Relaxed structures: P42/mnm MnO2(110) on I-42d CuInS2(101)

2 cells of MnO2(110) on 1 of CuInS2(101), with [001] along [010]; the film is strained by +0.0% and −4.0% in the plane and +1.7% along its normal. The learned potential PET-MAD placed the film on the substrate, for up to three pairs of terminations. DFT then relaxed up to 6 Å on each side of the interface, with the rest of the substrate held and the rest of the film rigid, and the same atoms of each slab alone.

The interface (10 Cu, 10 In, 28 Mn, 56 O and 20 S atoms), relaxed in r2SCAN+rVV10:
124
Lattice="5.4971 0 0 2.7485 6.1944 0 0 0 60.48" pbc="T T F"
S 1.465 2.058 7.016
Cu 5.491 0.662 7.653
Cu 5.807 3.42 8.304
S 6.739 5.568 8.483
In 2.645 1.441 9.064
S 4.224 3.237 9.848
In 2.75 5.154 10.432
S 1.394 0.859 11.171
Cu 5.51 2.629 11.654
S 6.712 4.486 12.266
Cu 2.748 0.145 12.881
S 4.123 1.927 13.354
In 2.748 3.852 14.113
S 4.282 5.705 14.729
In 5.497 1.364 15.345
S 6.871 3.289 16.103
Cu 5.497 5.071 16.576
S 3.963 0.73 17.192
Cu 2.748 2.584 17.808
S 4.123 4.367 18.281
In 5.497 0.097 19.039
S 1.534 1.95 19.655
In 5.497 3.803 20.271
S 6.871 5.728 21.03
Cu 2.748 1.316 21.502
S 3.963 3.17 22.118
Cu 2.748 5.023 22.734
S 1.374 0.611 23.207
In 5.497 2.536 23.966
S 7.031 4.389 24.581
In 2.748 0.048 25.197
S 4.099 2.007 25.928
Cu 2.67 3.737 26.517
S 3.945 5.589 27.003
Cu 5.535 1.293 27.585
S 1.37 3.037 28.263
In 5.495 5.012 28.929
S 4.228 0.686 29.32
In 2.879 2.489 30.319
S 3.826 4.788 30.722
O 1.585 1.873 31.93
O 4.23 1.905 32.018
O 5.669 3.746 33.117
O 2.87 6.168 33.112
O 5.652 6.15 33.068
Mn 5.643 1.868 33.167
O 2.86 3.732 33.229
Mn 4.255 4.939 33.178
Mn 2.899 1.837 33.269
Mn 7.011 4.966 33.391
O 1.496 1.832 34.475
O 4.299 1.829 34.478
O 4.274 4.989 35.093
O 7.01 4.997 35.15
O 2.898 3.103 36.347
O 5.646 0.646 36.398
O 2.893 0.651 36.376
Mn 1.517 1.876 36.373
Mn 4.274 1.872 36.382
O 5.641 3.106 36.366
Mn 2.909 4.973 36.379
Mn 5.627 4.977 36.383
O 4.268 4.975 37.593
O 7.017 4.975 37.593
O 1.52 1.874 38.28
O 4.268 1.874 38.28
Mn 2.894 1.875 39.512
Mn 5.643 1.875 39.512
O 2.895 3.769 39.508
O 5.643 3.769 39.508
Mn 4.269 4.972 39.512
Mn 7.017 4.972 39.512
O 2.894 6.176 39.514
O 5.643 6.176 39.514
O 1.52 1.878 40.743
O 4.268 1.878 40.743
O 4.268 4.971 41.43
O 7.017 4.971 41.43
O 2.895 0.672 42.658
O 5.643 0.672 42.658
Mn 1.52 1.875 42.662
Mn 4.269 1.875 42.662
O 2.894 3.078 42.664
O 5.643 3.078 42.664
Mn 2.894 4.973 42.662
Mn 5.643 4.973 42.662
O 4.268 4.975 43.893
O 7.017 4.975 43.893
O 1.52 1.874 44.58
O 4.268 1.874 44.58
Mn 2.894 1.875 45.812
Mn 5.643 1.875 45.812
O 2.895 3.769 45.809
O 5.643 3.769 45.809
Mn 4.269 4.972 45.812
Mn 7.017 4.972 45.812
O 2.894 6.176 45.814
O 5.643 6.176 45.814
O 1.52 1.878 47.043
O 4.268 1.878 47.043
O 4.268 4.971 47.73
O 7.017 4.971 47.73
Mn 2.894 4.971 48.911
Mn 5.642 4.971 48.911
O 2.893 0.654 48.969
O 5.642 0.654 48.969
Mn 1.519 1.874 49.041
Mn 4.267 1.874 49.041
O 2.893 3.095 48.979
O 5.641 3.095 48.979
O 4.268 4.975 50.167
O 7.017 4.975 50.167
O 1.519 1.865 50.933
O 4.267 1.865 50.933
Mn 4.268 4.968 51.969
Mn 7.017 4.968 51.969
Mn 2.892 1.87 52.3
Mn 5.641 1.87 52.3
O 2.894 3.814 52.269
O 5.643 3.814 52.269
O 2.894 6.117 52.289
O 5.642 6.117 52.289
O 1.517 1.878 53.411
O 4.266 1.878 53.411

The strained slab of P42/mnm MnO2(110) alone (28 Mn and 56 O atoms), relaxed in r2SCAN+rVV10:
84
Lattice="5.4971 0 0 2.7485 6.1944 0 0 0 34.56" pbc="T T F"
O 1.514 1.877 6.623
O 4.262 1.877 6.623
O 2.888 3.785 7.704
O 5.637 3.785 7.704
O 2.888 6.162 7.7
O 5.637 6.162 7.701
Mn 2.888 1.877 7.772
Mn 5.637 1.876 7.772
Mn 4.262 4.974 7.959
Mn 7.011 4.974 7.959
O 1.514 1.877 9.101
O 4.262 1.878 9.101
O 4.262 4.976 9.736
O 7.011 4.976 9.736
Mn 1.514 1.879 10.945
Mn 4.262 1.879 10.945
O 2.888 0.645 10.988
O 5.637 0.645 10.988
O 2.888 3.115 10.987
O 5.637 3.115 10.987
Mn 2.888 4.977 11.01
Mn 5.637 4.977 11.01
O 4.262 4.978 12.212
O 7.011 4.978 12.212
O 1.514 1.877 12.899
O 4.262 1.877 12.899
Mn 2.888 1.878 14.131
Mn 5.637 1.878 14.131
O 2.889 3.772 14.128
O 5.638 3.772 14.128
Mn 4.263 4.975 14.131
Mn 7.012 4.975 14.131
O 2.888 6.178 14.133
O 5.637 6.178 14.133
O 1.514 1.881 15.362
O 4.262 1.881 15.362
O 4.262 4.974 16.05
O 7.011 4.974 16.05
O 2.889 0.675 17.278
O 5.637 0.675 17.278
Mn 1.514 1.878 17.281
Mn 4.263 1.878 17.281
O 2.888 3.081 17.283
O 5.637 3.081 17.283
Mn 2.888 4.975 17.281
Mn 5.637 4.975 17.281
O 4.262 4.978 18.512
O 7.011 4.978 18.512
O 1.514 1.877 19.2
O 4.262 1.877 19.2
Mn 2.888 1.878 20.431
Mn 5.637 1.878 20.431
O 2.889 3.772 20.428
O 5.638 3.772 20.428
Mn 4.263 4.975 20.431
Mn 7.012 4.975 20.431
O 2.888 6.178 20.433
O 5.637 6.178 20.433
O 1.514 1.881 21.663
O 4.262 1.881 21.663
O 4.262 4.974 22.35
O 7.011 4.974 22.35
Mn 2.888 4.974 23.53
Mn 5.636 4.974 23.53
O 2.887 0.657 23.588
O 5.636 0.657 23.588
O 2.887 3.098 23.598
O 5.636 3.098 23.598
Mn 1.513 1.877 23.661
Mn 4.261 1.877 23.661
O 4.262 4.978 24.787
O 7.011 4.978 24.787
O 1.513 1.868 25.552
O 4.261 1.868 25.552
Mn 4.262 4.97 26.588
Mn 7.011 4.97 26.588
Mn 2.886 1.873 26.92
Mn 5.635 1.873 26.92
O 2.889 3.817 26.889
O 5.637 3.817 26.889
O 2.888 6.12 26.908
O 5.636 6.12 26.908
O 1.511 1.881 28.031
O 4.26 1.881 28.031

The interface (10 Cu, 10 In, 28 Mn, 56 O and 20 S atoms), relaxed in r2SCAN+rVV10:
124
Lattice="5.4971 0 0 2.7485 6.1944 0 0 0 60.48" pbc="T T F"
S 6.85 5.666 7.065
In 3.139 1.217 8.349
S 4.359 3.288 8.266
In 2.766 5.019 8.93
S 1.265 0.827 9.847
Cu 5.394 2.672 10.205
S 6.734 4.461 10.849
Cu 2.767 0.115 11.451
S 4.109 1.922 11.961
In 2.748 3.852 12.709
S 4.282 5.705 13.325
In 5.497 1.364 13.941
S 6.871 3.289 14.699
Cu 5.497 5.071 15.172
S 3.963 0.73 15.788
Cu 2.748 2.584 16.404
S 4.123 4.367 16.877
In 5.497 0.097 17.635
S 1.534 1.95 18.251
In 5.497 3.803 18.867
S 6.871 5.728 19.626
Cu 2.748 1.316 20.098
S 3.963 3.17 20.714
Cu 2.748 5.023 21.33
S 1.374 0.611 21.803
In 5.497 2.536 22.562
S 7.031 4.389 23.177
In 2.748 0.048 23.793
S 4.123 1.972 24.552
Cu 2.748 3.755 25.025
S 3.963 5.609 25.641
Cu 5.422 1.214 26.317
S 1.359 2.991 26.665
In 5.524 4.923 27.446
S 4.293 0.538 28.222
In 2.684 2.38 28.684
S 4.016 4.381 29.329
Cu 8.21 6.182 30.192
S 1.17 1.906 30.513
Cu 5.493 3.747 30.938
O 4.943 5.309 31.918
O 7.673 5.284 31.884
O 3.556 3.352 32.948
O 6.23 3.383 32.98
O 3.558 0.949 33.069
O 0.752 0.925 33.206
Mn 2.143 2.15 33.166
Mn 3.535 5.245 33.153
Mn 6.303 5.299 33.172
Mn 4.893 2.147 33.359
O 4.92 5.223 34.428
O 7.67 5.208 34.428
O 2.169 2.218 35.107
O 4.904 2.23 35.118
O 0.793 0.32 36.316
O 3.541 0.319 36.312
Mn 4.916 5.282 36.336
Mn 7.665 5.283 36.344
Mn 3.52 2.194 36.363
Mn 6.306 2.191 36.352
O 3.539 4.061 36.364
O 6.292 4.06 36.361
O 2.164 2.189 37.569
O 4.913 2.189 37.569
O 4.913 5.282 38.256
O 7.661 5.282 38.256
O 0.791 0.984 39.484
O 3.54 0.984 39.484
Mn 2.165 2.187 39.488
Mn 4.914 2.187 39.488
O 3.539 3.39 39.49
O 6.288 3.39 39.49
Mn 3.539 5.284 39.488
Mn 6.287 5.284 39.488
O 4.913 5.287 40.719
O 7.661 5.287 40.719
O 2.164 2.185 41.406
O 4.913 2.185 41.406
O 0.79 0.293 42.64
O 3.539 0.293 42.64
Mn 3.539 2.187 42.638
Mn 6.287 2.187 42.638
O 3.54 4.081 42.634
O 6.288 4.081 42.634
Mn 4.914 5.284 42.638
Mn 7.662 5.284 42.638
O 2.164 2.189 43.869
O 4.913 2.189 43.869
O 4.913 5.282 44.556
O 7.661 5.282 44.556
O 0.791 0.984 45.784
O 3.54 0.984 45.784
Mn 2.165 2.187 45.788
Mn 4.914 2.187 45.788
O 3.539 3.39 45.79
O 6.288 3.39 45.79
Mn 3.539 5.284 45.788
Mn 6.287 5.284 45.788
O 4.913 5.287 47.019
O 7.661 5.287 47.019
O 2.164 2.185 47.706
O 4.913 2.185 47.706
Mn 3.539 2.186 48.887
Mn 6.287 2.186 48.887
O 3.538 4.062 48.945
O 6.286 4.062 48.945
O 0.789 0.31 48.955
O 3.538 0.31 48.955
Mn 4.912 5.282 49.017
Mn 7.661 5.282 49.017
O 2.164 2.189 50.143
O 4.913 2.189 50.143
O 4.912 5.274 50.909
O 7.66 5.274 50.909
Mn 2.164 2.182 51.945
Mn 4.913 2.182 51.945
O 0.791 1.028 52.245
O 3.539 1.028 52.245
O 3.538 3.332 52.265
O 6.287 3.332 52.265
Mn 3.537 5.278 52.276
Mn 6.285 5.278 52.276
O 4.91 5.287 53.387
O 7.659 5.287 53.387
